Relaxed point defects in NaLi5Ga7AlSb2Te12 (P1)

Each is one defect in a periodic cell, named by the atoms that it adds and removes. Nearby atoms may have rearranged, and its site needn't be the most stable one. Unless it was free, the lattice is the bulk crystal's, which may come from another functional.

Li in place of one Te atom (Al2Ga14Li11Na2Sb4Te23, charge -2, atomic moments summing to 0.5 μB), loosely relaxed in r2SCAN:
56
Lattice="0.035 -7.1296 9.1484 6.8765 -9.4032 -0.005 12.8625 9.395 0.0017" pbc="T T T"
Ga 7.155 -9.173 0.107
Ga 9.953 0.043 0.134
Te 5.939 2.847 0.389
Te 15.809 3.2 0.354
Li 15.793 -1.878 0.681
Li 5.699 -1.538 0.83
Sb 9.169 -7.862 1.204
Na 1.937 -3.528 1.161
Sb 11.889 1.515 1.227
Na 11.741 -4.041 1.479
Te 17.954 -0.431 1.678
Ga 7.266 -5.689 1.859
Te 8.017 -0.469 1.887
Ga 10.763 3.861 2.038
Li 16.857 1.926 2.51
Te 13.848 -2.216 2.594
Li 6.966 1.928 2.706
Te 4.068 -2.324 2.855
Te 12.668 5.318 3.157
Ga 9.804 -9.405 3.311
Te 9.385 -4.268 3.278
Ga 12.825 0.093 3.357
Te 15.753 -5.857 3.842
Ga 18.693 -1.68 3.869
Ga 8.837 -1.819 4.013
Te 14.758 1.635 4.23
Te 5.61 -6.064 4.266
Li 8.335 -6.77 4.436
Te 11.709 -7.865 4.5
Ga 14.971 -3.431 4.671
Ga 4.939 -3.634 5.021
Te 7.8 -9.709 5.088
Te 10.81 -0.335 5.066
Li 0.998 -5.386 5.26
Li 10.864 -5.365 5.376
Sb 16.776 -1.808 5.733
Sb 6.933 -2.074 5.935
Li 9.984 2.197 5.975
Al 3.309 -8.481 6.442
Te 12.949 -3.927 6.385
Li 6.268 -7.556 6.53
Al 12.693 -9.077 6.621
Te 2.998 -4.145 6.679
Te 8.801 -5.971 7.172
Te 18.83 -5.647 7.202
Li 8.783 -11.089 7.299
Li 12.01 -1.488 7.253
Te 14.675 -7.668 7.666
Ga 17.747 -3.29 7.734
Ga 7.899 -3.571 7.977
Te 13.995 0.33 8.003
Ga 4.157 -6.181 8.257
Te 10.777 -9.435 8.373
Ga 13.845 -5.272 8.455
Te 6.56 -11.019 8.889
Te 9.864 -2.098 9.015

Li in place of one Sb atom (Al2Ga14Li11Na2Sb3Te24, charge +2), relaxed in r2SCAN:
56
Lattice="0.035 -7.1296 9.1484 6.8765 -9.4032 -0.005 12.8625 9.395 0.0017" pbc="T T T"
Ga 9.92 -0.043 0.074
Te 15.805 2.795 0.349
Te 6.013 3.223 0.465
Li 5.898 -2.001 0.629
Li 15.735 -2.069 0.733
Sb 8.89 -7.802 1.101
Na 14.988 5.507 1.084
Sb 11.875 1.302 1.296
Na 12.296 -3.393 1.54
Te 17.781 -0.357 1.567
Te 7.902 -0.447 1.728
Ga 7.706 -5.488 1.842
Ga 10.702 3.65 2.023
Te 4.012 -2.163 2.597
Li 4.003 -7.457 2.688
Li 6.975 1.932 2.684
Te 9.645 -4.105 2.944
Ga 6.379 -11.11 3.119
Te 12.674 5.194 3.07
Ga 9.963 -9.204 3.185
Te 14.517 -2.106 3.218
Ga 12.889 -0.03 3.462
Te 5.843 -5.771 3.657
Ga 8.841 -1.758 3.789
Te 15.784 -5.903 3.912
Te 14.661 1.833 4.293
Te 11.763 -7.812 4.446
Ga 5.145 -3.418 4.635
Te 7.798 -9.739 4.812
Te 10.825 -0.52 5.03
Li 10.861 -5.319 5.177
Li 0.95 -5.172 5.326
Ga 15.471 -3.631 5.355
Li 6.95 -7.138 5.717
Sb 7.045 -2.046 5.797
Li 9.749 1.837 5.912
Te 3.149 -3.945 6.305
Te 13.073 -4.11 6.442
Al 12.619 -9.161 6.561
Al 2.514 -8.166 6.622
Li 5.71 -10.073 6.687
Te 18.668 -5.973 6.887
Li 8.749 -11.085 7.115
Te 8.976 -5.893 7.104
Li 11.89 -1.779 7.194
Ga 17.275 -3.783 7.373
Te 4.821 -7.558 7.594
Te 14.574 -7.895 7.751
Ga 7.977 -3.584 7.835
Te 13.721 0.149 8.191
Te 10.69 -9.532 8.295
Ga 13.737 -5.516 8.517
Ga 4.037 -5.052 8.478
Te 6.478 -11.669 8.684
Te 9.88 -2.191 9.044
Ga 6.916 -16.252 9.07

Li in place of one Sb atom (Al2Ga14Li11Na2Sb3Te24, charge +4), relaxed in r2SCAN:
56
Lattice="0.035 -7.1296 9.1484 6.8765 -9.4032 -0.005 12.8625 9.395 0.0017" pbc="T T T"
Li 9.981 -4.917 0.046
Ga 10.017 0.062 0.165
Te 5.839 3.073 0.378
Te 15.759 3.086 0.379
Li 6.107 -1.977 0.606
Li 15.793 -1.933 0.669
Sb 11.958 1.466 1.24
Na 12.237 -3.519 1.405
Na 2.016 -3.715 1.479
Te 8.026 -0.503 1.78
Te 17.83 -0.459 1.763
Ga 10.689 3.721 2.006
Ga 7.404 -4.906 2.353
Li 16.798 1.925 2.545
Li 6.867 1.79 2.577
Te 4.255 -2.247 2.655
Te 14.183 -2.038 2.801
Te 9.715 -4.146 3.117
Te 12.599 5.102 3.202
Ga 12.868 0.132 3.39
Te 8.721 3.459 3.708
Ga 18.688 -1.931 3.774
Ga 10.166 -9.669 3.898
Ga 8.967 -1.659 3.912
Te 5.707 -5.832 3.977
Te 14.811 1.641 4.4
Te 11.813 -7.826 4.524
Te 7.773 -9.697 4.744
Ga 14.984 -3.612 4.742
Ga 5.139 -3.395 4.845
Te 10.888 -0.337 5.078
Li 1.078 -5.399 5.289
Li 10.743 -5.449 5.348
Sb 16.91 -2.118 5.809
Li 9.776 2.079 5.772
Li 7.02 -7.305 5.902
Sb 7.117 -2.024 5.882
Te 12.941 -4.13 6.303
Te 3.025 -3.846 6.437
Al 15.684 0.261 6.393
Al 12.82 -9.083 6.631
Te 18.762 -5.909 6.957
Li 8.646 -10.608 7.11
Te 8.895 -5.886 7.245
Li 11.847 -1.825 7.151
Te 4.862 -7.894 7.593
Te 14.75 -7.736 7.715
Ga 4.516 -5.407 7.839
Ga 17.713 -3.662 7.85
Ga 8.027 -3.519 7.919
Te 13.828 -0.199 8.199
Te 10.78 -9.42 8.273
Ga 13.825 -5.383 8.411
Ga 12.432 1.833 8.815
Te 6.929 -11.736 9.033
Te 9.873 -2.088 9.053

Li in place of one Sb atom (Al2Ga14Li11Na2Sb3Te24, charge -2), loosely relaxed in r2SCAN:
56
Lattice="0.035 -7.1296 9.1484 6.8765 -9.4032 -0.005 12.8625 9.395 0.0017" pbc="T T T"
Ga 10.03 -0.034 0.115
Te 15.716 2.992 0.302
Te 5.973 3.086 0.439
Li 5.902 -1.963 0.574
Li 15.802 -2.008 0.813
Sb 8.852 -7.9 1.089
Na 14.781 5.644 1.153
Sb 11.953 1.371 1.254
Te 17.824 -0.371 1.646
Na 12.404 -3.578 1.714
Te 7.983 -0.576 1.714
Ga 7.735 -5.539 1.843
Ga 10.662 3.627 2.108
Li 16.743 1.936 2.539
Te 4.037 -2.179 2.583
Li 7.069 1.811 2.662
Te 12.543 5.303 3.036
Te 9.691 -4.205 3.058
Ga 9.862 -9.26 3.265
Te 14.561 -2.078 3.334
Ga 13.017 0.066 3.383
Te 5.837 -5.842 3.67
Te 15.657 -5.868 3.789
Ga 8.937 -1.798 3.831
Ga 18.445 -1.76 3.821
Te 11.781 -7.873 4.446
Te 14.691 1.876 4.371
Ga 5.125 -3.476 4.628
Te 7.768 -9.751 4.862
Te 10.891 -0.48 4.996
Li 0.83 -5.168 5.237
Li 10.925 -5.386 5.355
Ga 16.435 -1.81 5.428
Li 6.903 -7.244 5.792
Sb 7.058 -2.102 5.79
Li 9.743 1.959 5.756
Te 13.154 -4.19 6.271
Te 3.102 -3.927 6.297
Al 15.591 0.416 6.356
Li 5.657 -10.136 6.628
Al 12.739 -9.157 6.572
Te 18.604 -5.855 6.931
Li 8.824 -10.959 7.146
Li 11.904 -1.954 7.12
Te 8.941 -5.958 7.153
Ga 17.234 -3.559 7.31
Te 4.734 -7.651 7.579
Te 14.689 -7.882 7.744
Ga 7.993 -3.601 7.873
Te 13.655 0.094 8.089
Te 10.864 -9.543 8.379
Ga 13.735 -5.451 8.376
Ga 3.977 -5.201 8.414
Te 6.614 -11.607 8.778
Ga 19.723 -6.995 9.029
Te 9.875 -2.202 9.032

Li in place of one Sb atom (Al2Ga14Li11Na2Sb3Te24, charge -4), loosely relaxed in r2SCAN:
56
Lattice="0.035 -7.1296 9.1484 6.8765 -9.4032 -0.005 12.8625 9.395 0.0017" pbc="T T T"
Ga 9.957 0.091 0.044
Te 5.837 2.981 0.276
Te 15.774 3.137 0.38
Li 5.847 -1.93 0.578
Li 15.952 -1.743 0.741
Ga 8.125 -8.506 0.789
Na 1.952 -3.554 1.145
Sb 11.907 1.515 1.177
Na 11.845 -3.779 1.313
Te 7.99 -0.482 1.726
Te 18.155 -0.458 1.685
Ga 7.678 -6.048 1.826
Ga 10.817 3.894 1.988
Li 10.401 -6.765 2.071
Li 16.842 1.755 2.51
Li 6.91 1.92 2.539
Te 4.108 -2.184 2.648
Te 13.946 -2.174 2.594
Ga 9.548 -9.285 2.953
Te 9.519 -4.221 3.142
Te 12.693 5.254 3.188
Ga 12.856 0.122 3.319
Te 8.84 3.52 3.72
Te 5.778 -5.937 3.781
Ga 8.893 -1.758 3.872
Ga 18.698 -1.683 3.851
Te 14.786 1.568 4.331
Te 11.752 -7.903 4.364
Ga 5 -3.596 4.668
Ga 14.978 -3.506 4.657
Te 7.82 -9.795 5.039
Te 10.829 -0.307 4.992
Li 10.851 -5.469 5.215
Li 13.717 3.918 5.349
Sb 6.97 -2.067 5.789
Sb 16.842 -2.044 5.766
Li 6.842 -7.332 5.864
Li 9.988 2.254 5.893
Te 3.012 -4.034 6.331
Te 12.936 -4.045 6.29
Al 12.754 -9.05 6.481
Al 15.644 0.271 6.508
Te 8.92 -5.812 7.118
Li 11.999 -1.619 7.15
Li 8.782 -11.12 7.182
Te 18.794 -5.869 7.293
Te 4.74 -7.746 7.575
Te 14.724 -7.703 7.637
Ga 17.813 -3.574 7.752
Ga 7.948 -3.452 7.93
Te 13.692 0.211 8.108
Te 10.775 -9.364 8.193
Ga 13.871 -5.309 8.409
Ga 3.505 -5.515 8.587
Te 6.769 -11.508 9.006
Te 9.916 -1.98 9.002

Li in place of one Sb atom (Al2Ga14Li11Na2Sb3Te24, charge +1, atomic moments summing to 0.6 μB), loosely relaxed in r2SCAN:
56
Lattice="0.035 -7.1296 9.1484 6.8765 -9.4032 -0.005 12.8625 9.395 0.0017" pbc="T T T"
Ga 9.939 -0.044 0.106
Te 15.84 2.864 0.222
Te 5.986 3.194 0.473
Li 5.943 -2.027 0.64
Li 15.735 -2.027 0.715
Sb 8.89 -7.779 1.135
Na 14.907 5.48 1.14
Sb 11.899 1.332 1.276
Na 12.282 -3.404 1.491
Te 17.774 -0.312 1.558
Te 7.953 -0.524 1.772
Ga 7.827 -5.37 1.889
Ga 10.655 3.639 1.994
Li 4.02 -7.344 2.591
Te 4.023 -2.209 2.587
Li 6.935 1.83 2.625
Te 9.791 -4.097 3.109
Te 14.445 -2.104 3.138
Ga 19.185 -1.703 3.139
Te 12.587 5.195 3.105
Ga 9.941 -9.254 3.176
Ga 12.895 -0.001 3.439
Te 5.925 -5.782 3.692
Te 8.819 3.425 3.818
Ga 8.922 -1.757 3.874
Te 14.731 1.794 4.296
Te 11.756 -7.858 4.432
Ga 5.16 -3.45 4.637
Te 7.792 -9.785 4.831
Te 10.857 -0.417 5.071
Li 10.808 -5.442 5.283
Li 0.985 -5.214 5.302
Ga 15.375 -3.674 5.257
Li 6.918 -7.216 5.749
Sb 7.046 -2.053 5.81
Li 9.772 1.953 5.9
Te 3.155 -3.951 6.307
Te 12.967 -4.138 6.4
Al 12.643 -9.16 6.557
Al 2.545 -8.268 6.629
Li 5.649 -10.216 6.748
Te 18.665 -5.844 6.871
Li 8.754 -11.093 7.155
Te 8.903 -5.929 7.164
Ga 17.285 -3.531 7.202
Li 11.904 -1.774 7.186
Te 4.83 -7.609 7.615
Te 14.589 -7.861 7.72
Ga 7.952 -3.582 7.854
Te 13.7 0.184 8.225
Te 10.701 -9.519 8.278
Ga 13.754 -5.469 8.477
Ga 4.011 -5.098 8.479
Te 6.606 -11.667 8.813
Ga 6.903 -16.166 9.041
Te 9.863 -2.17 9.022

Li in place of one Sb atom (Al2Ga14Li11Na2Sb3Te24, charge +3, atomic moments summing to 0.5 μB), loosely relaxed in r2SCAN:
56
Lattice="0.035 -7.1296 9.1484 6.8765 -9.4032 -0.005 12.8625 9.395 0.0017" pbc="T T T"
Li 9.891 -4.957 0.137
Ga 10.041 0.041 0.16
Te 5.85 3.073 0.359
Te 15.788 3.095 0.372
Li 6.23 -2.106 0.546
Li 15.769 -1.96 0.658
Sb 11.97 1.47 1.237
Na 12.184 -3.54 1.448
Na 2.056 -3.698 1.498
Te 8.073 -0.548 1.787
Te 17.788 -0.468 1.753
Ga 10.703 3.73 1.988
Ga 7.144 -4.257 2.464
Li 3.999 -7.423 2.559
Li 6.862 1.741 2.553
Te 4.348 -2.275 2.669
Te 14.159 -2.027 2.79
Te 9.729 -4.203 3.115
Te 12.602 5.117 3.195
Ga 12.888 0.167 3.405
Te 8.705 3.476 3.666
Ga 18.673 -1.916 3.777
Ga 10.164 -9.723 3.885
Ga 9.072 -1.756 3.895
Te 5.771 -5.886 3.992
Te 14.843 1.658 4.402
Te 11.803 -7.858 4.515
Te 7.76 -9.683 4.715
Ga 14.975 -3.597 4.733
Ga 5.122 -3.521 4.881
Te 10.901 -0.294 5.076
Li 10.739 -5.467 5.326
Li 1.055 -5.4 5.319
Li 9.72 2.086 5.742
Sb 7.124 -2.069 5.834
Sb 16.899 -2.117 5.809
Li 7.004 -7.313 5.948
Te 12.939 -4.138 6.302
Al 15.692 0.272 6.408
Te 2.97 -3.802 6.478
Al 12.827 -9.13 6.606
Te 18.701 -5.931 6.932
Li 8.592 -10.583 7.123
Li 11.864 -1.806 7.125
Te 8.918 -5.898 7.251
Te 4.833 -7.881 7.661
Te 14.737 -7.748 7.707
Ga 4.493 -5.377 7.817
Ga 17.77 -3.626 7.853
Ga 8.028 -3.522 7.889
Te 13.825 -0.184 8.218
Te 10.79 -9.445 8.264
Ga 13.849 -5.373 8.414
Ga 12.395 1.837 8.807
Te 7.021 -11.87 8.994
Te 9.886 -2.093 9.028

Li in place of one Sb atom (Al2Ga14Li11Na2Sb3Te24, charge -1, atomic moments summing to 0.6 μB), relaxed in r2SCAN:
56
Lattice="0.035 -7.1296 9.1484 6.8765 -9.4032 -0.005 12.8625 9.395 0.0017" pbc="T T T"
Ga 9.994 -0.031 0.108
Te 15.723 2.995 0.297
Te 5.948 3.102 0.421
Li 5.91 -1.95 0.586
Li 15.807 -2.004 0.762
Sb 8.859 -7.904 1.097
Na 14.817 5.664 1.141
Sb 11.905 1.383 1.274
Te 17.829 -0.392 1.623
Na 12.368 -3.56 1.684
Te 7.97 -0.532 1.74
Ga 7.731 -5.547 1.854
Ga 10.664 3.712 2.112
Li 16.772 1.93 2.534
Te 4.049 -2.179 2.589
Li 6.99 1.843 2.652
Te 12.571 5.308 3.034
Te 9.679 -4.196 3.058
Ga 9.862 -9.273 3.256
Te 14.596 -2.105 3.3
Ga 12.989 0.047 3.395
Te 5.838 -5.846 3.675
Ga 8.909 -1.8 3.832
Ga 18.482 -1.741 3.808
Te 15.645 -5.899 3.851
Te 14.708 1.817 4.352
Te 11.753 -7.875 4.454
Ga 5.123 -3.483 4.63
Te 7.769 -9.755 4.861
Te 10.881 -0.484 4.996
Li 0.861 -5.193 5.23
Li 10.897 -5.391 5.337
Ga 16.483 -1.816 5.406
Li 6.898 -7.25 5.789
Sb 7.045 -2.096 5.796
Li 9.798 1.96 5.861
Te 13.195 -4.233 6.196
Te 3.1 -3.942 6.291
Al 15.606 0.406 6.375
Al 12.711 -9.156 6.572
Li 5.69 -10.129 6.657
Te 18.655 -5.851 6.942
Li 8.822 -10.976 7.147
Te 8.931 -5.957 7.144
Li 11.911 -1.965 7.119
Ga 17.285 -3.55 7.34
Te 4.738 -7.66 7.581
Te 14.647 -7.836 7.734
Ga 7.967 -3.614 7.86
Te 13.649 0.072 8.07
Te 10.841 -9.534 8.384
Ga 13.713 -5.404 8.404
Ga 3.962 -5.213 8.409
Te 6.616 -11.603 8.793
Ga 6.89 -16.397 9.04
Te 9.864 -2.207 9.015

Li in place of one Sb atom (Al2Ga14Li11Na2Sb3Te24, charge -3, atomic moments summing to 0.6 μB), loosely relaxed in r2SCAN:
56
Lattice="0.035 -7.1296 9.1484 6.8765 -9.4032 -0.005 12.8625 9.395 0.0017" pbc="T T T"
Ga 9.957 0.09 0.061
Te 5.798 2.974 0.31
Te 15.796 3.071 0.343
Li 5.801 -1.871 0.591
Li 16.069 -1.678 0.693
Ga 8.351 -8.28 1.035
Na 14.817 5.784 1.134
Sb 11.916 1.51 1.17
Na 11.834 -3.765 1.327
Te 7.972 -0.503 1.726
Te 18.287 -0.361 1.654
Ga 7.581 -5.926 1.823
Ga 10.776 3.875 1.986
Li 10.408 -6.78 2.082
Te 14.008 -2.179 2.537
Li 16.839 1.747 2.516
Li 6.903 1.893 2.554
Te 4.077 -2.18 2.674
Ga 9.538 -9.348 3.097
Te 9.499 -4.253 3.138
Te 12.668 5.264 3.143
Ga 12.874 0.085 3.296
Te 8.817 3.493 3.732
Te 5.763 -5.928 3.792
Ga 18.686 -1.673 3.815
Ga 8.883 -1.769 3.86
Te 14.768 1.574 4.332
Te 11.708 -7.893 4.361
Ga 14.984 -3.504 4.637
Ga 5.012 -3.581 4.694
Te 10.83 -0.343 4.971
Te 7.808 -9.826 5.096
Li 10.822 -5.459 5.236
Li 13.709 3.931 5.299
Li 6.881 -7.331 5.842
Sb 6.959 -2.064 5.785
Sb 16.855 -2.033 5.756
Li 10.049 2.245 5.903
Te 3.007 -4.053 6.335
Te 12.921 -4.037 6.26
Al 12.731 -9.055 6.484
Al 15.612 0.261 6.511
Te 8.891 -5.814 7.136
Li 8.79 -11.148 7.234
Li 12 -1.6 7.168
Te 18.873 -5.907 7.291
Te 4.758 -7.741 7.534
Te 14.715 -7.717 7.592
Ga 17.822 -3.63 7.71
Ga 7.901 -3.473 7.917
Te 13.676 0.217 8.121
Te 10.755 -9.369 8.192
Ga 13.858 -5.322 8.361
Ga 3.526 -5.562 8.5
Te 6.705 -11.468 9.01
Te 9.854 -2.009 8.985

Li in place of one Ga atom (Al2Ga13Li11Na2Sb4Te24, charge -1, atomic moments summing to 0.6 μB), relaxed in r2SCAN:
56
Lattice="0.035 -7.1296 9.1484 6.8765 -9.4032 -0.005 12.8625 9.395 0.0017" pbc="T T T"
Ga 10.1 0.122 0.047
Ga 6.993 -9.293 0.104
Te 6.007 3.07 0.347
Te 15.858 3.021 0.387
Li 5.955 -1.838 0.637
Li 15.835 -1.912 0.67
Sb 8.957 -7.861 1.206
Sb 11.988 1.563 1.193
Na 11.943 -3.702 1.267
Na 14.807 5.599 1.379
Te 8.071 -0.435 1.69
Te 17.91 -0.477 1.792
Ga 7.792 -5.537 1.993
Li 10.738 4.013 2.078
Te 4.074 -2.131 2.598
Li 7.04 1.928 2.597
Li 16.847 1.875 2.628
Te 14.04 -2.211 2.688
Te 9.698 -4.13 3.159
Ga 12.888 0.076 3.249
Ga 9.87 -9.258 3.347
Te 12.678 5.306 3.338
Te 5.855 -5.846 3.762
Te 15.653 -5.822 3.828
Ga 8.916 -1.702 3.82
Ga 5.966 -11.125 3.938
Te 11.838 -7.807 4.355
Te 14.782 1.562 4.406
Ga 5.102 -3.464 4.629
Ga 14.979 -3.544 4.801
Te 10.868 -0.309 4.943
Te 7.853 -9.603 5.027
Li 1.083 -5.387 5.298
Li 10.938 -5.392 5.274
Sb 7.018 -2.025 5.726
Sb 16.891 -2.004 5.843
Li 9.943 2.169 5.838
Li 6.903 -7.178 5.902
Te 3.129 -3.945 6.341
Te 12.953 -3.94 6.441
Al 12.769 -9.056 6.476
Al 15.707 0.343 6.542
Li 8.853 -11.001 7.137
Te 8.983 -5.843 7.091
Te 18.861 -5.835 7.129
Li 11.81 -1.583 7.183
Te 14.764 -7.76 7.597
Te 4.814 -7.679 7.633
Ga 7.98 -3.503 7.774
Ga 17.834 -3.524 7.858
Te 10.798 -9.361 8.159
Te 13.76 0.047 8.259
Ga 13.872 -5.404 8.434
Ga 4.011 -5.29 8.413
Te 9.794 -2.071 8.907
Te 6.861 -11.45 9.007

Li in place of one Al atom (AlGa14Li11Na2Sb4Te24, charge -2), relaxed in r2SCAN:
56
Lattice="0.035 -7.1296 9.1484 6.8765 -9.4032 -0.005 12.8625 9.395 0.0017" pbc="T T T"
Ga 9.987 0.148 0.029
Ga 6.969 -9.42 0.111
Te 15.887 3.053 0.335
Te 5.973 3.195 0.424
Li 5.965 -1.863 0.624
Li 15.848 -1.833 0.67
Sb 8.945 -7.918 1.185
Na 2.071 -3.695 1.213
Sb 11.947 1.503 1.173
Na 11.873 -3.594 1.338
Te 8.03 -0.439 1.727
Te 17.858 -0.383 1.833
Ga 7.761 -5.61 1.991
Ga 10.826 3.838 2.005
Li 6.997 1.928 2.584
Li 16.775 1.947 2.635
Te 4.15 -2.158 2.667
Te 14.032 -2.152 2.668
Te 9.642 -4.143 3.182
Te 12.717 5.268 3.151
Ga 9.85 -9.298 3.323
Ga 12.94 0.165 3.32
Te 5.861 -5.872 3.815
Te 8.898 3.523 3.779
Ga 18.713 -1.775 3.893
Ga 8.916 -1.698 3.856
Te 14.724 1.692 4.304
Te 11.804 -7.808 4.377
Ga 5.125 -3.496 4.722
Ga 15.126 -3.467 4.715
Te 7.841 -9.733 4.991
Te 10.877 -0.337 4.968
Li 1.015 -5.399 5.275
Li 10.925 -5.386 5.269
Sb 7.039 -1.998 5.806
Sb 16.919 -1.932 5.855
Li 9.963 2.121 5.884
Li 6.896 -7.27 5.953
Te 13.029 -3.975 6.306
Te 3.137 -3.989 6.391
Al 12.745 -9.031 6.5
Li 2.799 -8.873 6.516
Te 18.867 -5.891 7.136
Te 8.948 -5.774 7.094
Li 8.849 -11.042 7.161
Li 11.882 -1.617 7.182
Te 14.709 -7.698 7.627
Te 4.89 -7.682 7.714
Ga 17.85 -3.569 7.724
Ga 7.971 -3.464 7.886
Te 10.755 -9.322 8.175
Te 13.69 0.038 8.228
Ga 4.095 -5.373 8.442
Ga 13.884 -5.293 8.399
Te 6.844 -11.506 9.011
Te 9.879 -2.042 9.021

Li in place of one Al atom (AlGa14Li11Na2Sb4Te24, charge -1, atomic moments summing to 0.6 μB), relaxed in r2SCAN:
56
Lattice="0.035 -7.1296 9.1484 6.8765 -9.4032 -0.005 12.8625 9.395 0.0017" pbc="T T T"
Ga 9.962 0.126 0.035
Ga 6.97 -9.317 0.141
Te 15.842 3.092 0.402
Te 5.978 3.208 0.446
Li 5.97 -1.883 0.693
Li 15.855 -1.832 0.657
Na 2.113 -3.513 0.9
Sb 8.976 -7.91 1.22
Sb 11.931 1.499 1.161
Na 11.845 -3.583 1.332
Te 8.01 -0.431 1.738
Te 17.882 -0.41 1.837
Ga 7.751 -5.618 2.028
Ga 10.855 3.849 1.99
Li 7.028 1.951 2.601
Te 4.111 -2.198 2.678
Te 14.036 -2.16 2.659
Li 16.756 1.905 2.713
Te 12.845 5.28 2.988
Te 9.631 -4.151 3.192
Ga 9.873 -9.316 3.349
Ga 12.866 0.111 3.298
Te 5.853 -5.9 3.844
Te 8.956 3.53 3.785
Ga 18.81 -1.81 3.885
Ga 8.864 -1.721 3.851
Te 11.818 -7.811 4.373
Te 14.616 1.655 4.379
Ga 5.105 -3.524 4.737
Ga 15.128 -3.478 4.701
Te 7.866 -9.742 5.02
Te 10.828 -0.357 4.954
Li 10.932 -5.391 5.271
Li 0.981 -5.34 5.279
Sb 7.009 -2.008 5.813
Sb 16.975 -1.991 5.81
Li 9.957 2.108 5.901
Li 6.92 -7.276 5.979
Te 13.05 -3.977 6.309
Te 3.129 -4.026 6.414
Al 12.735 -9.03 6.505
Li 2.971 -8.921 6.546
Te 8.962 -5.77 7.101
Te 18.824 -5.845 7.148
Li 11.819 -1.673 7.149
Li 8.851 -11.078 7.187
Te 14.711 -7.7 7.632
Te 4.94 -7.685 7.774
Ga 17.824 -3.536 7.814
Ga 7.956 -3.473 7.884
Te 13.582 0.221 7.943
Te 10.739 -9.325 8.169
Ga 13.886 -5.306 8.407
Ga 4.117 -5.371 8.469
Te 6.843 -11.505 9.046
Te 9.869 -2.044 9.022

Ga in place of one Te atom (Al2Ga15Li10Na2Sb4Te23, charge +1), relaxed in r2SCAN:
56
Lattice="0.035 -7.1296 9.1484 6.8765 -9.4032 -0.005 12.8625 9.395 0.0017" pbc="T T T"
Ga 9.99 0.1 0.16
Te 15.966 3.092 0.409
Te 5.907 3.002 0.497
Li 5.946 -1.895 0.556
Li 15.704 -1.846 0.756
Sb 9.002 -8.01 1.024
Na 2.09 -3.699 1.345
Sb 11.931 1.544 1.264
Ga 8.201 -5.525 1.415
Na 11.418 -3.953 1.55
Te 17.876 -0.4 1.713
Te 8.088 -0.707 1.856
Ga 10.739 3.85 2.066
Te 13.729 -2.308 2.605
Te 4.178 -2.064 2.643
Li 4.311 -7.323 2.668
Li 6.974 1.701 2.661
Ga 8.761 -3.954 3.214
Te 12.665 5.264 3.173
Ga 9.855 -9.235 3.288
Ga 12.871 0.068 3.324
Te 6.427 -5.387 3.745
Te 15.666 -5.916 3.789
Ga 18.754 -1.719 3.795
Ga 8.938 -1.661 4.206
Te 14.882 1.512 4.288
Te 11.73 -7.731 4.428
Ga 14.933 -3.517 4.627
Ga 5.172 -3.252 4.76
Te 7.826 -9.66 4.901
Te 10.912 -0.255 5.123
Li 1.085 -5.476 5.189
Li 11.008 -5.458 5.66
Sb 16.858 -2.053 5.7
Li 6.998 -7.186 5.77
Li 9.846 2.173 5.928
Sb 6.988 -1.838 6.029
Te 3.163 -4.005 6.277
Te 13.031 -3.913 6.445
Al 15.749 0.32 6.452
Al 12.663 -8.898 6.623
Li 8.921 -10.997 6.993
Te 18.859 -5.893 7.012
Te 8.875 -5.775 7.244
Li 11.854 -1.623 7.28
Te 4.926 -7.749 7.47
Te 14.675 -7.631 7.718
Ga 17.812 -3.591 7.695
Ga 7.898 -3.441 8.021
Te 13.832 0.005 8.2
Te 10.738 -9.356 8.307
Ga 4.082 -5.406 8.302
Ga 13.913 -5.254 8.524
Te 6.836 -11.458 8.731
Ga 0.121 -7.091 9.13
Te 9.825 -2.017 9.105

Ga in place of one Te atom (Al2Ga15Li10Na2Sb4Te23, charge +3), relaxed in r2SCAN:
56
Lattice="0.035 -7.1296 9.1484 6.8765 -9.4032 -0.005 12.8625 9.395 0.0017" pbc="T T T"
Ga 10.208 0.054 0.15
Te 16.009 3.055 0.354
Te 5.871 3.157 0.474
Li 5.934 -1.822 0.581
Li 15.651 -1.816 0.722
Sb 9.017 -7.998 1.046
Sb 12.018 1.621 1.217
Na 14.901 5.615 1.259
Ga 7.465 -5.932 1.478
Te 17.896 -0.448 1.641
Na 11.247 -3.806 1.687
Te 8.291 -0.874 1.775
Ga 10.73 3.885 2.029
Te 4.118 -2.091 2.534
Li 7.023 1.659 2.471
Li 4.198 -7.482 2.602
Te 13.694 -2.261 2.582
Te 12.665 5.25 3.142
Ga 9.83 -9.278 3.316
Ga 12.943 0.144 3.278
Te 15.635 -5.902 3.709
Ga 18.762 -1.738 3.735
Te 6.225 -5.642 3.786
Ga 8.912 -0.999 4.244
Te 11.797 -7.807 4.325
Te 14.923 1.567 4.275
Ga 14.932 -3.493 4.568
Ga 5.145 -3.271 4.59
Ga 8.724 -4.277 4.661
Te 7.817 -9.725 4.919
Li 1.151 -5.425 5.129
Te 11.047 -0.051 5.184
Sb 16.87 -2.023 5.639
Li 6.967 -7.337 5.877
Li 11.197 -5.727 5.893
Sb 7.049 -1.923 5.897
Li 9.886 2.369 5.905
Te 3.203 -3.948 6.22
Te 13.036 -3.889 6.388
Al 15.762 0.342 6.428
Al 12.724 -8.913 6.528
Li 8.914 -11.021 7.034
Te 18.954 -5.808 6.97
Te 8.835 -5.788 7.248
Li 11.865 -1.627 7.264
Te 4.873 -7.695 7.555
Te 14.711 -7.641 7.634
Ga 17.801 -3.56 7.625
Ga 7.94 -3.408 8.067
Te 10.813 -9.38 8.219
Te 13.84 0.017 8.156
Ga 4.093 -5.299 8.273
Ga 13.963 -5.239 8.429
Te 6.815 -11.421 8.807
Ga 0.127 -7.089 9.071
Te 9.841 -1.958 9.066
